Relaxed surfaces of IrTe2 (P-3m1)

Miller indices refer to the conventional cell with roughly a = 4.0 Å, c = 5.4 Å. A slab's termination, or an adsorbate's site, needn't be the most stable one. Unless it was free, the lattice is the bulk crystal's, which may come from another functional.

A (0001) slab (3 Ir and 6 Te atoms), relaxed in r2SCAN+rVV10:
9
Lattice="3.9424 0 0 -1.9712 3.4142 0 0 0 27.9066" pbc="T T F"
Te 1.971 1.138 7.136
Ir 0 0 8.542
Te 0 2.276 9.901
Te 1.971 1.138 12.584
Ir 0 0 13.953
Te 0 2.276 15.323
Te 1.971 1.138 18.006
Ir 0 0 19.365
Te 0 2.276 20.77
